Relaxed crystal structures

Ba3GeO5 (I4/mcm), relaxed in r2SCANh:
{"group": "I4/mcm", "cell": {"a": 7.31, "c": 11.608}, "sites": [["Ba", "4a", 0, 0, 0.25], ["Ba", "8h", 0.182, 0.682, 0], ["Ge", "4b", 0, 0.5, 0.25], ["O", "4c", 0, 0, 0], ["O", "16l", 0.1344, 0.6344, 0.3423]]}

Ba24Ge7MoO40 (I-4m2), relaxed in r2SCANh:
{"group": "I-4m2", "cell": {"a": 10.316, "c": 23.457}, "sites": [["Ba", "8g", 0.2496, 0.2496, 0], ["Ba", "8h", 0.2486, 0.7486, 0.25], ["Ba", "8i", 0.1796, 0, 0.1233], ["Ba", "8i", 0.182, 0, 0.6249], ["Ba", "8i", 0.3169, 0, 0.3774], ["Ba", "8i", 0.3181, 0, 0.8752], ["Ge", "2a", 0, 0, 0], ["Ge", "2b", 0, 0, 0.5], ["Ge", "2c", 0, 0.5, 0.25], ["Ge", "4e", 0, 0, 0.2499], ["Ge", "4f", 0, 0.5, 0.0006], ["Mo", "2d", 0, 0.5, 0.75], ["O", "8i", 0.1344, 0, 0.4543], ["O", "8i", 0.1354, 0, 0.2955], ["O", "8i", 0.135, 0, 0.7958], ["O", "8i", 0.135, 0, 0.9545], ["O", "8i", 0.3611, 0, 0.1976], ["O", "8i", 0.3654, 0, 0.0452], ["O", "8i", 0.3653, 0, 0.5463], ["O", "8i", 0.3653, 0, 0.7043], ["O", "16j", 0.2486, 0.2507, 0.376]]}

Ba24Ge7ReO40 (I-4m2), relaxed in r2SCANh:
{"group": "I-4m2", "cell": {"a": 10.312, "c": 23.51}, "sites": [["Ba", "8g", 0.2501, 0.2501, 0], ["Ba", "8h", 0.2476, 0.7476, 0.25], ["Ba", "8i", 0.1802, 0, 0.1229], ["Ba", "8i", 0.1817, 0, 0.6251], ["Ba", "8i", 0.317, 0, 0.3774], ["Ba", "8i", 0.3184, 0, 0.8754], ["Ge", "2a", 0, 0, 0], ["Ge", "2b", 0, 0, 0.5], ["Ge", "2c", 0, 0.5, 0.25], ["Ge", "4e", 0, 0, 0.2489], ["Ge", "4f", 0, 0.5, 0.001], ["Re", "2d", 0, 0.5, 0.75], ["O", "8i", 0.1343, 0, 0.4544], ["O", "8i", 0.1352, 0, 0.7965], ["O", "8i", 0.1348, 0, 0.9544], ["O", "8i", 0.1363, 0, 0.2939], ["O", "8i", 0.3646, 0, 0.0442], ["O", "8i", 0.3651, 0, 0.5466], ["O", "8i", 0.3649, 0, 0.7046], ["O", "8i", 0.3741, 0, 0.192], ["O", "16j", 0.2484, 0.2516, 0.1248]]}

Ba24Ge7SiO40 (I-4m2), relaxed in r2SCANh:
{"group": "I-4m2", "cell": {"a": 10.332, "c": 23.126}, "sites": [["Ba", "8g", 0.25, 0.25, 0], ["Ba", "8h", 0.2523, 0.7523, 0.25], ["Ba", "8i", 0.1818, 0, 0.6252], ["Ba", "8i", 0.1832, 0, 0.1259], ["Ba", "8i", 0.3181, 0, 0.8747], ["Ba", "8i", 0.3192, 0, 0.3741], ["Ge", "2a", 0, 0, 0], ["Ge", "2b", 0, 0, 0.5], ["Ge", "2c", 0, 0.5, 0.25], ["Ge", "4e", 0, 0, 0.2499], ["Ge", "4f", 0, 0.5, 0.5001], ["Si", "2d", 0, 0.5, 0.75], ["O", "8i", 0.1343, 0, 0.7964], ["O", "8i", 0.1343, 0, 0.9536], ["O", "8i", 0.1345, 0, 0.296], ["O", "8i", 0.1346, 0, 0.4537], ["O", "8i", 0.3655, 0, 0.0464], ["O", "8i", 0.3655, 0, 0.5462], ["O", "8i", 0.3656, 0, 0.7037], ["O", "8i", 0.3731, 0, 0.2074], ["O", "16j", 0.2491, 0.2506, 0.8744]]}

Ba24Ge7TaO40 (I-4m2), relaxed in r2SCAN:
{"group": "I-4m2", "cell": {"a": 10.346, "c": 23.496}, "sites": [["Ba", "8g", 0.2495, 0.2495, 0], ["Ba", "8h", 0.2451, 0.7451, 0.25], ["Ba", "8i", 0.179, 0, 0.3773], ["Ba", "8i", 0.1812, 0, 0.875], ["Ba", "8i", 0.3175, 0, 0.123], ["Ba", "8i", 0.3183, 0, 0.6242], ["Ge", "2a", 0, 0, 0], ["Ge", "2b", 0, 0, 0.5], ["Ge", "2c", 0, 0.5, 0.25], ["Ge", "4e", 0, 0, 0.2506], ["Ge", "4f", 0, 0.5, 0.0007], ["Ta", "2d", 0, 0.5, 0.75], ["O", "8i", 0.1345, 0, 0.0458], ["O", "8i", 0.135, 0, 0.5457], ["O", "8i", 0.1353, 0, 0.7036], ["O", "8i", 0.1355, 0, 0.205], ["O", "8i", 0.3622, 0, 0.3013], ["O", "8i", 0.3645, 0, 0.4553], ["O", "8i", 0.3649, 0, 0.7957], ["O", "8i", 0.3652, 0, 0.9533], ["O", "16j", 0.2491, 0.2508, 0.1246]]}

Ba24Ge7O36(NO4) (I-4m2), relaxed in r2SCAN:
{"group": "I-4m2", "cell": {"a": 10.348, "c": 23.085}, "sites": [["Ba", "8g", 0.2483, 0.2483, 0], ["Ba", "8h", 0.2544, 0.7544, 0.25], ["Ba", "8i", 0.1813, 0, 0.8745], ["Ba", "8i", 0.1826, 0, 0.3748], ["Ba", "8i", 0.3186, 0, 0.6256], ["Ba", "8i", 0.3214, 0, 0.1283], ["Ge", "2a", 0, 0, 0], ["Ge", "2b", 0, 0, 0.5], ["Ge", "2c", 0, 0.5, 0.25], ["Ge", "4e", 0, 0, 0.2507], ["Ge", "4f", 0, 0.5, 0.5003], ["N", "2d", 0, 0.5, 0.75], ["O", "8i", 0.1343, 0, 0.5468], ["O", "8i", 0.1344, 0, 0.7029], ["O", "8i", 0.1351, 0, 0.0466], ["O", "8i", 0.1347, 0, 0.2044], ["O", "8i", 0.3651, 0, 0.4532], ["O", "8i", 0.3653, 0, 0.7966], ["O", "8i", 0.3651, 0, 0.9538], ["O", "8i", 0.3763, 0, 0.2911], ["O", "16j", 0.2481, 0.2511, 0.6262]]}

Ba24Ge7O36(CO4) (I-4m2), relaxed in r2SCANh:
{"group": "I-4m2", "cell": {"a": 10.329, "c": 22.942}, "sites": [["Ba", "8g", 0.2485, 0.2485, 0], ["Ba", "8h", 0.2562, 0.7562, 0.25], ["Ba", "8i", 0.1813, 0, 0.8744], ["Ba", "8i", 0.1844, 0, 0.3735], ["Ba", "8i", 0.3186, 0, 0.6258], ["Ba", "8i", 0.3225, 0, 0.1291], ["Ge", "2a", 0, 0, 0], ["Ge", "2b", 0, 0, 0.5], ["Ge", "2c", 0, 0.5, 0.25], ["Ge", "4e", 0, 0, 0.2507], ["Ge", "4f", 0, 0.5, 0.5004], ["C", "2d", 0, 0.5, 0.75], ["O", "8i", 0.1338, 0, 0.5471], ["O", "8i", 0.134, 0, 0.7027], ["O", "8i", 0.1349, 0, 0.0466], ["O", "8i", 0.1347, 0, 0.2047], ["O", "8i", 0.3653, 0, 0.4531], ["O", "8i", 0.3653, 0, 0.9538], ["O", "8i", 0.3656, 0, 0.7966], ["O", "8i", 0.3888, 0, 0.2863], ["O", "16j", 0.2473, 0.2516, 0.6266]]}

Ba24Ge7WO40 (I-4m2), relaxed in r2SCANh:
{"group": "I-4m2", "cell": {"a": 10.311, "c": 23.527}, "sites": [["Ba", "8g", 0.2494, 0.2494, 0], ["Ba", "8h", 0.2482, 0.7482, 0.25], ["Ba", "8i", 0.1798, 0, 0.1231], ["Ba", "8i", 0.1822, 0, 0.6249], ["Ba", "8i", 0.3164, 0, 0.3782], ["Ba", "8i", 0.3182, 0, 0.8753], ["Ge", "2a", 0, 0, 0], ["Ge", "2b", 0, 0, 0.5], ["Ge", "2c", 0, 0.5, 0.25], ["Ge", "4e", 0, 0, 0.2495], ["Ge", "4f", 0, 0.5, 0.0008], ["W", "2d", 0, 0.5, 0.75], ["O", "8i", 0.1343, 0, 0.4544], ["O", "8i", 0.1351, 0, 0.796], ["O", "8i", 0.135, 0, 0.9545], ["O", "8i", 0.1361, 0, 0.2947], ["O", "8i", 0.3652, 0, 0.0447], ["O", "8i", 0.3652, 0, 0.5463], ["O", "8i", 0.3651, 0, 0.7044], ["O", "8i", 0.3677, 0, 0.1945], ["O", "16j", 0.2483, 0.2512, 0.376]]}

Ba24Ge7O36(PO4) (I-4m2), relaxed in r2SCANh:
{"group": "I-4m2", "cell": {"a": 10.316, "c": 23.252}, "sites": [["Ba", "8g", 0.2498, 0.2498, 0], ["Ba", "8h", 0.2461, 0.7461, 0.25], ["Ba", "8i", 0.1814, 0, 0.6251], ["Ba", "8i", 0.1816, 0, 0.1253], ["Ba", "8i", 0.3169, 0, 0.3749], ["Ba", "8i", 0.3183, 0, 0.8754], ["Ge", "2a", 0, 0, 0], ["Ge", "2b", 0, 0, 0.5], ["Ge", "2c", 0, 0.5, 0.25], ["Ge", "4e", 0, 0, 0.2496], ["Ge", "4f", 0, 0.5, 0.5002], ["P", "2d", 0, 0.5, 0.75], ["O", "8i", 0.1345, 0, 0.9537], ["O", "8i", 0.135, 0, 0.454], ["O", "8i", 0.1354, 0, 0.7962], ["O", "8i", 0.1357, 0, 0.2951], ["O", "8i", 0.3647, 0, 0.046], ["O", "8i", 0.3649, 0, 0.5459], ["O", "8i", 0.3648, 0, 0.7042], ["O", "8i", 0.3792, 0, 0.2106], ["O", "16j", 0.2481, 0.2509, 0.8732]]}

Ba24SnGe7O40 (I-4m2), relaxed in r2SCANh:
{"group": "I-4m2", "cell": {"a": 10.331, "c": 23.427}, "sites": [["Ba", "8g", 0.2537, 0.2537, 0], ["Ba", "8h", 0.2501, 0.7501, 0.25], ["Ba", "8i", 0.1819, 0, 0.3744], ["Ba", "8i", 0.1835, 0, 0.8731], ["Ba", "8i", 0.318, 0, 0.6254], ["Ba", "8i", 0.3208, 0, 0.1269], ["Sn", "2a", 0, 0, 0], ["Ge", "2b", 0, 0, 0.5], ["Ge", "2c", 0, 0.5, 0.25], ["Ge", "2d", 0, 0.5, 0.75], ["Ge", "4e", 0, 0, 0.2503], ["Ge", "4f", 0, 0.5, 0], ["O", "8i", 0.1344, 0, 0.2044], ["O", "8i", 0.1344, 0, 0.7039], ["O", "8i", 0.1346, 0, 0.5457], ["O", "8i", 0.1455, 0, 0.0517], ["O", "8i", 0.365, 0, 0.2954], ["O", "8i", 0.365, 0, 0.4543], ["O", "8i", 0.3653, 0, 0.9539], ["O", "8i", 0.3657, 0, 0.7958], ["O", "16j", 0.2482, 0.2491, 0.3737]]}

Ba24Ge7O36(CO4) (I-4m2), relaxed in r2SCAN:
{"group": "I-4m2", "cell": {"a": 10.346, "c": 22.997}, "sites": [["Ba", "8g", 0.2485, 0.2485, 0], ["Ba", "8h", 0.2562, 0.7562, 0.25], ["Ba", "8i", 0.1812, 0, 0.8744], ["Ba", "8i", 0.1845, 0, 0.3734], ["Ba", "8i", 0.3186, 0, 0.6258], ["Ba", "8i", 0.3225, 0, 0.129], ["Ge", "2a", 0, 0, 0], ["Ge", "2b", 0, 0, 0.5], ["Ge", "2c", 0, 0.5, 0.25], ["Ge", "4e", 0, 0, 0.2507], ["Ge", "4f", 0, 0.5, 0.5004], ["C", "2d", 0, 0.5, 0.75], ["O", "8i", 0.134, 0, 0.5472], ["O", "8i", 0.1343, 0, 0.7027], ["O", "8i", 0.1352, 0, 0.0467], ["O", "8i", 0.135, 0, 0.2046], ["O", "8i", 0.365, 0, 0.4531], ["O", "8i", 0.3653, 0, 0.7967], ["O", "8i", 0.365, 0, 0.9537], ["O", "8i", 0.3885, 0, 0.2864], ["O", "16j", 0.2473, 0.2515, 0.6267]]}
